Relaxed structures: Fm-3m HfC(100) on R-3m AgInO2(01-12)

2 cells of HfC(100) on 1 of AgInO2(01-12), with [011] along [2-1-10]; the film is strained by +0.5% and +0.0% in the plane and +0.1% along its normal. The learned potential PET-MAD placed the film on the substrate, for up to three pairs of terminations. DFT then relaxed up to 6 Å on each side of the interface, with the rest of the substrate held and the rest of the film rigid, and the same atoms of each slab alone.

The interface (9 Ag, 10 C, 10 Hf, 9 In and 18 O atoms), relaxed in r2SCAN+rVV10:
56
Lattice="3.2755 0 0 0 6.5816 0 0 0 48" pbc="T T F"
O 3.275 2.051 7.022
Ag 0.001 0.081 7.714
In 1.637 3.17 7.66
O 0 4.594 8.123
O 1.638 2.88 9.792
In 0 4.196 10.295
Ag 1.64 0.893 10.379
O 1.638 5.473 10.91
O 0 3.678 12.423
Ag 0 1.691 13.019
In 1.638 4.982 13.019
O 0 6.286 13.615
O 1.638 4.493 15.14
Ag 1.638 2.506 15.736
In 0 5.797 15.736
O 1.638 0.519 16.332
O 0 5.309 17.857
In 1.638 0.031 18.453
Ag 0 3.321 18.453
O 0 1.334 19.049
O 1.638 6.123 20.574
In 0 0.846 21.17
Ag 1.638 4.136 21.17
O 1.638 2.15 21.767
O 0 0.357 23.291
In 1.638 1.661 23.887
Ag 0 4.952 23.887
O 0 2.964 24.483
O 1.638 1.163 26.005
Ag 1.637 5.729 26.546
In 0 2.483 26.596
O 1.638 3.748 27.191
O 0 2.007 28.747
Ag 0 6.55 28.969
In 1.638 3.276 29.352
O 0 4.618 29.655
C 1.638 3.108 31.748
Hf 0 4.846 31.751
C 1.638 6.456 31.825
Hf 0 1.484 31.87
C 0 1.508 34.084
Hf 1.638 3.165 34.091
C 0 4.785 34.102
Hf 1.638 6.426 34.111
Hf 0 1.502 36.413
C 1.638 3.147 36.413
Hf 0 4.793 36.413
C 1.638 6.438 36.413
C 3.273 1.5 38.743
Hf 1.638 3.148 38.689
C 3.273 4.79 38.743
Hf 1.638 6.439 38.689
Hf 3.275 1.502 40.945
Hf 3.275 4.793 40.945
C 1.636 3.144 41.025
C 1.636 6.435 41.025

The strained slab of Fm-3m HfC(100) alone (10 C and 10 Hf atoms), relaxed in r2SCAN+rVV10:
20
Lattice="3.2755 0 0 0 6.5816 0 0 0 22.4" pbc="T T F"
C 1.638 3.149 6.586
C 1.638 6.44 6.586
Hf 0.001 1.506 6.652
Hf 0.001 4.797 6.652
C 0.001 1.505 8.877
Hf 1.639 3.151 8.898
C 0.001 4.796 8.877
Hf 1.639 6.442 8.898
Hf 0.001 1.506 11.201
C 1.639 3.151 11.201
Hf 0.001 4.796 11.201
C 1.639 6.442 11.201
C 3.275 1.503 13.53
Hf 1.639 3.152 13.476
C 3.275 4.794 13.53
Hf 1.639 6.442 13.476
Hf 0.001 1.505 15.732
Hf 0.001 4.796 15.732
C 1.637 3.148 15.812
C 1.637 6.439 15.812
